Relaxed point defects in Ta2NbC3 (Immm)

Each is one defect in a periodic cell, named by the atoms that it adds and removes. Nearby atoms may have rearranged, and its site needn't be the most stable one. Unless it was free, the lattice is the bulk crystal's, which may come from another functional.

Cu in place of one Ta atom (C27CuNb9Ta17), relaxed in r2SCAN:
54
Lattice="-9.4776 0 0 4.7388 -6.7022 -4.7429 -4.7388 -6.7022 4.7429" pbc="T T T"
Nb -4.734 -6.708 -4.688
Ta -6.28 -8.893 -3.151
Ta -3.188 -8.894 -3.15
C -3.13 -6.707 -3.17
C 3.14 -6.707 -3.171
Ta -6.29 -4.515 -3.161
Ta -3.179 -4.514 -3.16
C 0.005 -6.703 -3.129
C -4.734 -8.983 -1.612
C -1.565 -8.945 -1.609
C 1.575 -8.946 -1.609
Ta -7.843 -6.708 -1.586
Ta -1.625 -6.708 -1.585
C -1.566 -4.464 -1.609
C 1.575 -4.464 -1.609
C -4.734 -4.412 -1.612
Cu -4.736 -6.48 -1.299
C -6.32 -11.16 0.004
C -3.149 -11.16 0.004
C 0.005 -11.162 -0.014
Nb -9.473 -8.903 0.038
Nb -6.285 -8.911 -0.039
Nb -3.183 -8.91 -0.039
C -6.353 -6.708 0.03
C -3.115 -6.708 0.03
C 0.005 -6.703 -0.019
Nb -9.473 -4.503 0.031
Nb -6.302 -4.49 -0.024
Nb -3.166 -4.49 -0.023
C -6.32 -2.246 0.005
C -3.148 -2.246 0.005
C 0.005 -2.247 -0.016
Ta -4.734 -6.709 1.534
Ta -4.734 -2.215 1.547
Ta -4.734 -11.189 1.551
C -11.064 -8.946 1.597
C -7.882 -8.946 1.597
C -4.734 -8.944 1.607
Ta -11.016 -6.702 1.608
Ta -7.93 -6.703 1.607
C -11.063 -4.461 1.598
C -7.883 -4.461 1.597
C -4.734 -4.463 1.608
C -9.473 -6.709 3.123
C -6.301 -6.703 3.135
C -3.167 -6.703 3.136
Ta -12.608 -8.918 3.17
Ta -9.473 -8.887 3.17
Ta -6.338 -8.918 3.17
Ta -12.612 -4.486 3.171
Ta -9.473 -4.525 3.168
Ta -6.334 -4.486 3.171
Nb -11.006 -6.703 4.696
Nb -7.94 -6.704 4.696

Cu in place of one Nb atom (C27CuNb8Ta18), relaxed in r2SCAN:
54
Lattice="-9.4776 0 0 4.7388 -6.7022 -4.7429 -4.7388 -6.7022 4.7429" pbc="T T T"
Nb -1.59 -6.7 -4.742
Nb 1.631 -6.699 -4.741
Ta -0.002 -8.921 -3.15
C -6.343 -6.699 -3.115
C -3.133 -6.7 -3.095
C 0.001 -6.7 -3.145
Ta -0.002 -4.478 -3.15
Ta -7.92 -11.197 -1.552
C -4.741 -8.94 -1.594
C -1.582 -8.945 -1.612
C 1.58 -8.945 -1.611
Ta -4.755 -6.701 -1.602
C -4.741 -4.461 -1.593
C -1.583 -4.456 -1.612
C 1.58 -4.455 -1.611
Ta -7.921 -2.203 -1.551
Ta -1.566 -11.21 -1.544
Ta -7.934 -6.7 -1.533
Ta -1.549 -6.701 -1.538
Ta -1.566 -2.188 -1.542
Cu -9.138 -13.391 0.003
C -6.312 -11.159 0.002
C -3.171 -11.158 0.002
C -0.007 -11.153 0.002
Nb -6.35 -8.912 0.001
Nb -3.119 -8.904 0.002
Nb -0.001 -8.872 0.001
C -6.312 -6.7 0.002
C -3.173 -6.7 0.002
C -0.009 -6.701 0.002
Nb -6.349 -4.486 0.001
Nb -3.12 -4.496 0.002
Nb -0.002 -4.528 0.001
C -6.313 -2.241 0.002
C -3.172 -2.242 0.002
C -0.007 -2.246 0.002
Ta -1.566 -11.21 1.547
Ta -7.934 -6.7 1.537
Ta -1.549 -6.701 1.541
Ta -1.566 -2.188 1.545
Ta -7.92 -11.197 1.555
C -11.06 -8.945 1.615
C -7.897 -8.945 1.614
C -4.741 -8.94 1.597
Ta -4.755 -6.701 1.605
C -11.061 -4.456 1.615
C -7.898 -4.455 1.614
C -4.741 -4.461 1.597
Ta -7.921 -2.203 1.554
C -9.477 -6.7 3.149
C -6.343 -6.699 3.118
C -3.133 -6.7 3.098
Ta -9.48 -8.921 3.153
Ta -9.48 -4.478 3.153

Cu in place of one C atom (C26CuNb9Ta18), relaxed in r2SCAN:
54
Lattice="-9.4776 0 0 4.7388 -6.7022 -4.7429 -4.7388 -6.7022 4.7429" pbc="T T T"
Nb 1.58 -6.702 -4.727
Cu -3.159 -6.702 -3.176
C -6.322 -6.702 -3.13
C 0.004 -6.702 -3.13
Ta -7.898 -11.174 -1.551
Ta -4.741 -11.159 -1.558
Ta -1.577 -11.159 -1.558
C -4.745 -8.943 -1.604
C -1.573 -8.943 -1.604
C 1.58 -8.945 -1.617
Ta 1.58 -6.702 -1.588
C -4.745 -4.462 -1.604
C -1.573 -4.462 -1.604
C 1.58 -4.459 -1.617
Ta -7.898 -2.23 -1.551
Ta -4.741 -2.245 -1.558
Ta -1.577 -2.245 -1.558
Ta -4.837 -6.702 -1.462
Ta -1.481 -6.702 -1.462
C -6.317 -11.165 -0.003
C -3.159 -11.159 0.016
C -0.002 -11.165 -0.003
Nb -6.303 -8.947 -0.008
Nb -3.159 -8.923 -0.014
Nb -0.015 -8.947 -0.008
C -9.454 -6.702 0.021
C -6.342 -6.702 0.021
C -3.159 -6.702 0.006
Nb -6.303 -4.458 -0.008
Nb -3.159 -4.482 -0.014
Nb -0.015 -4.458 -0.008
C -6.317 -2.24 -0.003
C -3.159 -2.246 0.016
C -0.002 -2.24 -0.003
Ta -4.751 -11.182 1.563
Ta -1.567 -11.182 1.563
Ta -7.898 -11.008 1.579
C -11.07 -8.945 1.614
C -7.898 -8.899 1.603
C -4.726 -8.945 1.614
Ta -7.898 -6.702 1.57
Ta -4.718 -6.702 1.565
Ta -1.601 -6.702 1.565
C -11.07 -4.459 1.614
C -7.898 -4.505 1.603
C -4.726 -4.459 1.614
Ta -7.898 -2.397 1.579
Ta -4.751 -2.223 1.563
Ta -1.567 -2.223 1.563
C -9.46 -6.702 3.11
C -6.336 -6.702 3.11
C -3.159 -6.702 3.133
Nb -10.945 -6.702 4.636
Nb -4.851 -6.702 4.636
